Relaxed crystal structures

Pd4PtAlI2 (I4/mmm), relaxed in r2SCAN+rVV10:
{"group": "I4/mmm", "cell": {"a": 4.001, "c": 20.322}, "sites": [["Pd", "8g", 0, 0.5, 0.0883], ["Pt", "2a", 0, 0, 0], ["Al", "2b", 0, 0, 0.5], ["I", "4e", 0, 0, 0.1819]]}

PtAl (Pm-3m), relaxed in r2SCAN+rVV10:
{"group": "Pm-3m", "cell": {"a": 3.058}, "sites": [["Pt", "1a", 0, 0, 0], ["Al", "1b", 0.5, 0.5, 0.5]]}

PtAl2 (Fm-3m), relaxed in r2SCAN+rVV10:
{"group": "Fm-3m", "cell": {"a": 5.888}, "sites": [["Pt", "4a", 0, 0, 0], ["Al", "8c", 0.25, 0.25, 0.25]]}

Pt3Al (Pm-3m), relaxed in r2SCAN+rVV10:
{"group": "Pm-3m", "cell": {"a": 3.878}, "sites": [["Al", "1a", 0, 0, 0], ["Pt", "3c", 0, 0.5, 0.5]]}

PdAl2 (Fm-3m), relaxed in r2SCAN+rVV10:
{"group": "Fm-3m", "cell": {"a": 5.887}, "sites": [["Pd", "4a", 0, 0, 0], ["Al", "8c", 0.25, 0.25, 0.25]]}

PdPt3 (Pm-3m), relaxed in r2SCAN+rVV10:
{"group": "Pm-3m", "cell": {"a": 3.916}, "sites": [["Pd", "1a", 0, 0, 0], ["Pt", "3c", 0, 0.5, 0.5]]}

PtAl6 (P4/mmm), relaxed in r2SCAN+rVV10:
{"group": "P4/mmm", "cell": {"a": 4.139, "c": 6.782}, "sites": [["Pt", "1a", 0, 0, 0], ["Al", "4i", 0, 0.5, 0.2164], ["Al", "1b", 0, 0, 0.5], ["Al", "1d", 0.5, 0.5, 0.5]]}

Pd3Al2 (I4/mmm), relaxed in vdW-DF-cx:
{"group": "I4/mmm", "cell": {"a": 3.048, "c": 15.315}, "sites": [["Pd", "2a", 0, 0, 0], ["Pd", "4e", 0, 0, 0.1892], ["Al", "4e", 0, 0, 0.397]]}

PdAl (P213), relaxed in r2SCAN+rVV10:
{"group": "P2_13", "cell": {"a": 4.85}, "sites": [["Pd", "4a", 0.1474, 0.1474, 0.1474], ["Al", "4a", 0.8446, 0.8446, 0.8446]]}
